Relaxed structures: P-421m BaSe3(001) on I-4 Cu2ZnSnS4(100)

2 cells of BaSe3(001) on 2 of Cu2ZnSnS4(100), with [110] along [001]; the film is strained by +4.4% and +4.2% in the plane and −2.3% along its normal. The learned potential PET-MAD placed the film on the substrate, for up to three pairs of terminations. DFT then relaxed up to 6 Å on each side of the interface, with the rest of the substrate held and the rest of the film rigid, and the same atoms of each slab alone.

The interface (24 Ba, 36 Cu, 72 S, 72 Se, 18 Sn and 18 Zn atoms), relaxed in r2SCAN+rVV10:
240
Lattice="0 10.7689 0 -10.7916 0 0 0 0 64" pbc="T T F"
S -6.854 6.584 7.343
S -1.458 6.584 7.343
S -9.363 9.623 7.278
S -3.967 9.623 7.278
Sn -8.13 8.156 8.592
Sn -2.735 8.156 8.592
Zn -5.644 5.97 9.043
Zn -0.248 5.97 9.043
Cu -10.537 10.191 8.985
Cu -5.141 10.191 8.985
Cu -8.105 2.675 9.81
Cu -2.709 2.675 9.81
S -9.551 1.166 10.136
S -4.156 1.166 10.136
S -6.653 4.163 10.188
S -1.258 4.163 10.188
S -9.369 6.748 10.286
S -3.973 6.748 10.286
S -6.733 9.38 10.267
S -1.338 9.38 10.267
Cu -10.773 8.05 11.547
Cu -5.377 8.05 11.547
Cu -8.063 5.372 11.563
Cu -2.667 5.372 11.563
Zn -8.083 10.719 11.561
Zn -2.687 10.719 11.561
Sn -10.763 2.676 11.652
Sn -5.367 2.676 11.652
S -6.69 6.687 12.863
S -1.294 6.687 12.863
S -9.53 9.462 12.901
S -4.134 9.462 12.901
S -6.816 1.28 13.026
S -1.42 1.28 13.026
S -9.329 4.11 12.997
S -3.933 4.11 12.997
Cu -5.396 0 14.289
Cu 0 0 14.289
Cu -8.094 2.692 14.289
Cu -2.698 2.692 14.289
Zn -5.396 5.385 14.289
Zn 0 5.385 14.289
Sn -8.094 8.077 14.289
Sn -2.698 8.077 14.289
S -9.399 1.3 15.56
S -4.003 1.3 15.56
S -6.823 4.085 15.594
S -1.428 4.085 15.594
S -9.486 6.684 15.717
S -4.091 6.684 15.717
S -6.666 9.469 15.682
S -1.27 9.469 15.682
Zn -8.094 0 16.987
Zn -2.698 0 16.987
Sn -5.396 2.692 16.987
Sn 0 2.692 16.987
Cu -8.094 5.385 16.987
Cu -2.698 5.385 16.987
Cu -5.396 8.077 16.987
Cu 0 8.077 16.987
S -6.701 6.684 18.258
S -1.305 6.684 18.258
S -9.521 9.469 18.292
S -4.125 9.469 18.292
S -6.789 1.3 18.415
S -1.393 1.3 18.415
S -9.364 4.085 18.38
S -3.968 4.085 18.38
Cu -5.396 0 19.685
Cu 0 0 19.685
Cu -8.094 2.692 19.685
Cu -2.698 2.692 19.685
Zn -5.396 5.385 19.685
Zn 0 5.385 19.685
Sn -8.094 8.077 19.685
Sn -2.698 8.077 19.685
S -9.399 1.3 20.955
S -4.003 1.3 20.955
S -6.823 4.085 20.99
S -1.428 4.085 20.99
S -9.486 6.684 21.112
S -4.091 6.684 21.112
S -6.666 9.469 21.078
S -1.27 9.469 21.078
Zn -8.094 0 22.383
Zn -2.698 0 22.383
Sn -5.396 2.692 22.383
Sn 0 2.692 22.383
Cu -8.094 5.385 22.383
Cu -2.698 5.385 22.383
Cu -5.396 8.077 22.383
Cu 0 8.077 22.383
S -6.701 6.684 23.653
S -1.305 6.684 23.653
S -9.521 9.469 23.688
S -4.125 9.469 23.688
S -6.789 1.3 23.81
S -1.393 1.3 23.81
S -9.364 4.085 23.776
S -3.968 4.085 23.776
Cu -5.396 0 25.081
Cu 0 0 25.081
Cu -8.094 2.692 25.081
Cu -2.698 2.692 25.081
Zn -5.396 5.385 25.081
Zn 0 5.385 25.081
Sn -8.094 8.077 25.081
Sn -2.698 8.077 25.081
S -4.022 1.304 26.325
S -9.367 1.266 26.352
S -6.846 4.108 26.398
S -1.442 4.096 26.366
S -9.484 6.702 26.519
S -4.125 6.717 26.512
S -1.215 9.433 26.462
S -6.688 9.48 26.479
Sn -10.789 2.686 27.706
Cu -2.694 5.421 27.73
Zn -2.701 10.711 27.676
Sn -5.438 2.673 27.764
Cu -7.995 5.519 27.829
Cu -5.465 8.063 27.815
Zn -8.127 10.713 27.847
Cu -10.735 8.094 27.878
S -4.117 9.475 29.014
S -1.4 1.247 29.093
S -9.309 4.082 29.063
S -4.029 4.155 29.086
S -1.384 6.748 29.051
S -6.775 6.838 29.204
S -9.512 9.476 29.249
S -6.796 1.264 29.259
Cu -3.011 2.43 29.995
Zn -10.4 5.814 30.052
Cu -8.108 2.675 30.435
Cu -5.351 0.004 30.488
Zn -5.388 5.495 30.471
Cu -0.212 10.659 30.53
Sn -2.878 8.068 30.573
Sn -8.039 8.357 30.902
Se -10.026 1.841 31.611
Se -3.885 1.406 31.869
Se -6.8 4.075 31.93
S -3.701 6.265 31.941
S -9.225 6.373 31.899
S -5.93 9.067 31.91
S -1.449 9.361 31.954
Se -4.91 3.21 33.117
Se -9.153 9.291 33.313
Se -9.186 0.919 33.622
Ba -1.476 1.024 34.002
Ba -0.842 6.8 33.964
Ba -6.443 6.577 34.058
Ba -6.163 0.497 34.154
Se -9.01 3.912 34.781
Se -3.601 9.014 34.926
Se -0.309 3.755 35.933
Se -7.043 3.696 36.091
Se -3.64 5.687 36.158
Se -1.564 9.136 36.153
Se -3.665 1.671 36.339
Se -9.017 7.005 36.321
Se -5.563 8.956 36.292
Se -8.933 0.225 36.523
Se -3.651 3.755 37.543
Se -8.942 8.944 37.749
Ba -6.298 0.951 38.282
Ba -0.9 0.951 38.285
Ba -6.296 6.335 38.285
Ba -0.902 6.335 38.282
Se -8.997 3.643 38.987
Se -3.601 9.027 38.987
Se -6.983 3.63 40.296
Se -0.216 3.658 40.3
Se -5.611 9.043 40.3
Se -1.587 9.014 40.296
Se -8.98 0.271 40.398
Se -3.612 1.632 40.399
Se -3.584 5.655 40.398
Se -9.008 7.017 40.399
Se -3.593 3.644 41.709
Se -8.988 9.028 41.709
Ba -6.298 0.951 42.412
Ba -0.9 0.951 42.416
Ba -6.296 6.335 42.416
Ba -0.902 6.335 42.412
Se -8.997 3.643 43.117
Se -3.601 9.027 43.117
Se -6.983 3.63 44.427
Se -0.216 3.658 44.431
Se -5.611 9.043 44.431
Se -1.587 9.014 44.427
Se -8.98 0.271 44.529
Se -3.612 1.632 44.53
Se -3.584 5.655 44.529
Se -9.008 7.017 44.53
Se -3.593 3.644 45.839
Se -8.988 9.028 45.839
Ba -6.298 0.951 46.543
Ba -0.9 0.951 46.547
Ba -6.296 6.335 46.547
Ba -0.902 6.335 46.543
Se -8.997 3.643 47.248
Se -3.601 9.027 47.248
Se -6.983 3.63 48.558
Se -0.216 3.658 48.561
Se -5.611 9.043 48.561
Se -1.587 9.014 48.558
Se -8.98 0.271 48.66
Se -3.612 1.632 48.661
Se -3.584 5.655 48.66
Se -9.008 7.017 48.661
Se -3.593 3.644 49.97
Se -8.988 9.028 49.97
Ba -6.298 0.951 50.674
Ba -0.9 0.951 50.678
Ba -6.296 6.335 50.678
Ba -0.902 6.335 50.674
Se -8.997 3.643 51.379
Se -3.601 9.027 51.379
Se -0.248 3.648 52.65
Se -6.955 3.651 52.65
Se -5.643 9.033 52.65
Se -1.559 9.036 52.65
Se -8.993 0.317 52.872
Se -3.595 1.594 52.887
Se -3.598 5.702 52.872
Se -8.991 6.978 52.887
Se -3.579 3.652 54.094
Se -8.975 9.036 54.094
Ba -6.292 0.965 54.886
Ba -0.894 0.971 54.891
Ba -0.896 6.349 54.886
Ba -6.29 6.356 54.891
Se -9 3.654 55.328
Se -3.604 9.038 55.328
Se -7.054 3.659 56.699
Se -0.141 3.666 56.711
Se -1.658 9.043 56.699
Se -5.537 9.051 56.711

The strained slab of P-421m BaSe3(001) alone (24 Ba and 72 Se atoms), relaxed in r2SCAN+rVV10:
96
Lattice="0 10.7689 0 -10.7916 0 0 0 0 38.4" pbc="T T F"
Se -9.459 0.136 7.016
Se -4.063 1.777 7.016
Se -3.092 5.517 7.019
Se -8.486 7.167 7.014
Se -3.58 3.647 8.406
Se -8.974 9.035 8.404
Ba -6.776 0.864 8.714
Ba -1.379 1.051 8.715
Ba -5.777 6.247 8.713
Ba -0.378 6.438 8.709
Se -8.981 3.65 9.481
Se -3.588 9.034 9.482
Se -0.23 3.627 10.706
Se -6.941 3.673 10.707
Se -1.546 9.009 10.704
Se -5.628 9.054 10.708
Se -9.063 0.268 11.103
Se -3.664 1.641 11.105
Se -3.513 5.648 11.109
Se -8.905 7.029 11.107
Se -3.59 3.643 12.425
Se -8.986 9.034 12.423
Ba -6.29 0.952 12.977
Ba -0.892 0.952 12.981
Ba -6.288 6.337 12.981
Ba -0.894 6.337 12.977
Se -8.989 3.644 13.682
Se -3.593 9.029 13.682
Se -6.975 3.632 14.992
Se -0.208 3.66 14.995
Se -5.603 9.044 14.995
Se -1.579 9.016 14.992
Se -8.972 0.272 15.094
Se -3.604 1.634 15.095
Se -3.576 5.657 15.094
Se -9 7.018 15.095
Se -3.585 3.645 16.404
Se -8.98 9.03 16.404
Ba -6.29 0.952 17.108
Ba -0.892 0.952 17.112
Ba -6.288 6.337 17.112
Ba -0.894 6.337 17.108
Se -8.989 3.644 17.813
Se -3.593 9.029 17.813
Se -6.975 3.632 19.123
Se -0.208 3.66 19.126
Se -5.603 9.044 19.126
Se -1.579 9.016 19.123
Se -8.972 0.272 19.224
Se -3.604 1.634 19.226
Se -3.576 5.657 19.224
Se -9 7.018 19.226
Se -3.585 3.645 20.535
Se -8.98 9.03 20.535
Ba -6.29 0.952 21.239
Ba -0.892 0.952 21.242
Ba -6.288 6.337 21.242
Ba -0.894 6.337 21.239
Se -8.989 3.644 21.944
Se -3.593 9.029 21.944
Se -6.975 3.632 23.253
Se -0.208 3.66 23.257
Se -5.603 9.044 23.257
Se -1.579 9.016 23.253
Se -8.972 0.272 23.355
Se -3.604 1.634 23.357
Se -3.576 5.657 23.355
Se -9 7.018 23.357
Se -3.585 3.645 24.666
Se -8.98 9.03 24.666
Ba -6.29 0.952 25.369
Ba -0.892 0.952 25.373
Ba -6.288 6.337 25.373
Ba -0.894 6.337 25.369
Se -8.989 3.644 26.075
Se -3.593 9.029 26.075
Se -0.24 3.65 27.345
Se -6.947 3.653 27.346
Se -5.636 9.034 27.345
Se -1.552 9.038 27.346
Se -8.985 0.319 27.567
Se -3.587 1.595 27.583
Se -3.59 5.703 27.567
Se -8.983 6.98 27.583
Se -3.571 3.654 28.79
Se -8.967 9.038 28.79
Ba -6.284 0.967 29.582
Ba -0.886 0.973 29.587
Ba -6.282 6.357 29.587
Ba -0.888 6.351 29.582
Se -8.992 3.655 30.024
Se -3.596 9.04 30.024
Se -7.046 3.661 31.395
Se -0.133 3.668 31.407
Se -1.65 9.045 31.395
Se -5.529 9.052 31.407

The interface (24 Ba, 36 Cu, 72 S, 72 Se, 18 Sn and 18 Zn atoms), relaxed in r2SCAN+rVV10:
240
Lattice="0 10.7689 0 -10.7916 0 0 0 0 64" pbc="T T F"
S -8.949 4.797 7.347
S -3.553 4.797 7.347
S -7.422 6.274 7.45
S -2.027 6.274 7.45
Sn -8.668 8.341 8.561
Sn -3.272 8.341 8.561
Zn -5.405 5.524 8.736
Zn -0.009 5.524 8.736
Cu -8.528 3.329 8.936
Cu -3.132 3.329 8.936
Cu -10.445 10.395 9.326
Cu -5.049 10.395 9.326
S -9.293 1.409 9.869
S -3.897 1.409 9.869
S -6.723 4.079 10.022
S -1.327 4.079 10.022
S -6.783 9.297 10.034
S -1.387 9.297 10.034
S -9.54 6.74 10.245
S -4.144 6.74 10.245
Cu -8.086 5.37 11.34
Cu -2.69 5.37 11.34
Zn -8.018 10.751 11.332
Zn -2.622 10.751 11.332
Sn -10.755 2.68 11.424
Sn -5.36 2.68 11.424
Cu -5.447 8.118 11.487
Cu -0.051 8.118 11.487
S -6.726 6.667 12.691
S -1.33 6.667 12.691
S -9.498 9.521 12.702
S -4.102 9.521 12.702
S -6.78 1.289 12.817
S -1.385 1.289 12.817
S -9.333 4.083 12.8
S -3.938 4.083 12.8
Cu -5.396 0 14.097
Cu 0 0 14.097
Cu -8.094 2.692 14.097
Cu -2.698 2.692 14.097
Zn -5.396 5.385 14.097
Zn 0 5.385 14.097
Sn -8.094 8.077 14.097
Sn -2.698 8.077 14.097
S -9.399 1.3 15.367
S -4.003 1.3 15.367
S -6.823 4.085 15.402
S -1.428 4.085 15.402
S -9.486 6.684 15.524
S -4.091 6.684 15.524
S -6.666 9.469 15.49
S -1.27 9.469 15.49
Zn -8.094 0 16.795
Zn -2.698 0 16.795
Sn -5.396 2.692 16.795
Sn 0 2.692 16.795
Cu -8.094 5.385 16.795
Cu -2.698 5.385 16.795
Cu -5.396 8.077 16.795
Cu 0 8.077 16.795
S -6.701 6.684 18.065
S -1.305 6.684 18.065
S -9.521 9.469 18.1
S -4.125 9.469 18.1
S -6.789 1.3 18.222
S -1.393 1.3 18.222
S -9.364 4.085 18.188
S -3.968 4.085 18.188
Cu -5.396 0 19.493
Cu 0 0 19.493
Cu -8.094 2.692 19.493
Cu -2.698 2.692 19.493
Zn -5.396 5.385 19.493
Zn 0 5.385 19.493
Sn -8.094 8.077 19.493
Sn -2.698 8.077 19.493
S -9.399 1.3 20.763
S -4.003 1.3 20.763
S -6.823 4.085 20.798
S -1.428 4.085 20.798
S -9.486 6.684 20.92
S -4.091 6.684 20.92
S -6.666 9.469 20.885
S -1.27 9.469 20.885
Zn -8.094 0 22.191
Zn -2.698 0 22.191
Sn -5.396 2.692 22.191
Sn 0 2.692 22.191
Cu -8.094 5.385 22.191
Cu -2.698 5.385 22.191
Cu -5.396 8.077 22.191
Cu 0 8.077 22.191
S -6.701 6.684 23.461
S -1.305 6.684 23.461
S -9.521 9.469 23.496
S -4.125 9.469 23.496
S -6.789 1.3 23.618
S -1.393 1.3 23.618
S -9.364 4.085 23.583
S -3.968 4.085 23.583
Cu -5.396 0 24.889
Cu 0 0 24.889
Cu -8.094 2.692 24.889
Cu -2.698 2.692 24.889
Zn -5.396 5.385 24.889
Zn 0 5.385 24.889
Sn -8.094 8.077 24.889
Sn -2.698 8.077 24.889
S -9.41 1.29 26.132
S -3.959 1.249 26.162
S -6.802 4.069 26.163
S -1.452 4.111 26.188
S -9.54 6.723 26.308
S -4.079 6.705 26.332
S -6.657 9.458 26.281
S -1.289 9.467 26.31
Sn -5.354 2.667 27.532
Sn -0.026 2.68 27.532
Cu -8.104 5.399 27.468
Zn -8.192 10.671 27.54
Cu -2.636 5.462 27.62
Cu -5.298 8.17 27.641
Cu -0.065 8.057 27.659
Zn -2.766 10.669 27.686
S -6.701 6.697 28.694
S -6.845 1.256 28.862
S -9.413 4.161 28.856
S -1.41 1.322 29.013
S -3.939 4.109 28.954
S -1.326 6.707 29.019
S -9.489 9.367 28.959
S -4.105 9.436 29.107
Cu -7.799 3.048 29.779
Cu -0.304 10.414 30.029
Cu -2.392 3.056 30.148
Cu -5.499 0.054 30.242
Zn -5.444 5.447 30.153
Sn -7.855 8.063 30.346
Zn -10.665 5.492 30.379
Sn -2.671 7.951 30.685
S -6.534 3.761 31.393
S -0.801 3.698 31.551
Se -4.892 2.101 31.652
S -9.075 6.503 31.733
S -4.542 6.778 31.77
Se -6.984 9.815 31.92
Se -1.667 10.044 31.915
Se -1.396 7.17 33.063
Se -1.209 4.796 33.551
Se -5.869 1.377 33.68
Ba -8.836 3.897 33.731
Ba -9.737 9.216 33.84
Ba -4.215 9.34 33.971
Ba -4.328 4.248 34.133
Se -6.836 6.81 34.712
Se -1.534 1.463 34.799
Se -10.154 1.522 35.808
Se -8.915 6.721 35.874
Se -4.891 6.885 36.093
Se -6.865 10.326 36.199
Se -3.367 1.611 36.278
Se -1.488 9.057 36.292
Se -6.858 3.578 36.387
Se -1.536 5.075 36.428
Se -6.838 1.502 37.596
Se -1.526 7.115 37.694
Ba -9.568 4.282 38.229
Ba -4.174 4.282 38.225
Ba -9.57 9.667 38.225
Ba -4.172 9.667 38.229
Se -1.478 1.59 38.93
Se -6.873 6.974 38.93
Se -10.255 1.577 40.24
Se -3.488 1.605 40.244
Se -8.883 6.99 40.244
Se -4.859 6.961 40.24
Se -6.856 3.602 40.342
Se -1.488 4.964 40.343
Se -1.46 8.986 40.342
Se -6.884 10.348 40.343
Se -6.865 1.591 41.652
Se -1.469 6.975 41.652
Ba -9.568 4.282 42.36
Ba -4.174 4.282 42.356
Ba -9.57 9.667 42.356
Ba -4.172 9.667 42.36
Se -1.478 1.59 43.061
Se -6.873 6.974 43.061
Se -10.255 1.577 44.371
Se -3.488 1.605 44.374
Se -8.883 6.99 44.374
Se -4.859 6.961 44.371
Se -6.856 3.602 44.473
Se -1.488 4.964 44.474
Se -1.46 8.986 44.473
Se -6.884 10.348 44.474
Se -6.865 1.591 45.783
Se -1.469 6.975 45.783
Ba -9.568 4.282 46.491
Ba -4.174 4.282 46.487
Ba -9.57 9.667 46.487
Ba -4.172 9.667 46.491
Se -1.478 1.59 47.192
Se -6.873 6.974 47.192
Se -10.255 1.577 48.502
Se -3.488 1.605 48.505
Se -8.883 6.99 48.505
Se -4.859 6.961 48.502
Se -6.856 3.602 48.603
Se -1.488 4.964 48.605
Se -1.46 8.986 48.603
Se -6.884 10.348 48.605
Se -6.865 1.591 49.914
Se -1.469 6.975 49.914
Ba -9.568 4.282 50.621
Ba -4.174 4.282 50.617
Ba -9.57 9.667 50.617
Ba -4.172 9.667 50.621
Se -1.478 1.59 51.323
Se -6.873 6.974 51.323
Se -10.227 1.599 52.594
Se -3.52 1.595 52.593
Se -8.915 6.98 52.593
Se -4.831 6.983 52.594
Se -6.87 3.648 52.816
Se -1.471 4.925 52.831
Se -1.474 9.033 52.816
Se -6.867 10.309 52.831
Se -6.851 1.599 54.038
Se -1.456 6.983 54.038
Ba -9.562 4.303 54.835
Ba -4.168 4.296 54.83
Ba -9.564 9.681 54.83
Ba -4.166 9.687 54.835
Se -1.48 1.601 55.272
Se -6.876 6.985 55.272
Se -10.326 1.606 56.643
Se -4.93 6.99 56.643
Se -3.413 1.613 56.655
Se -8.809 6.998 56.655
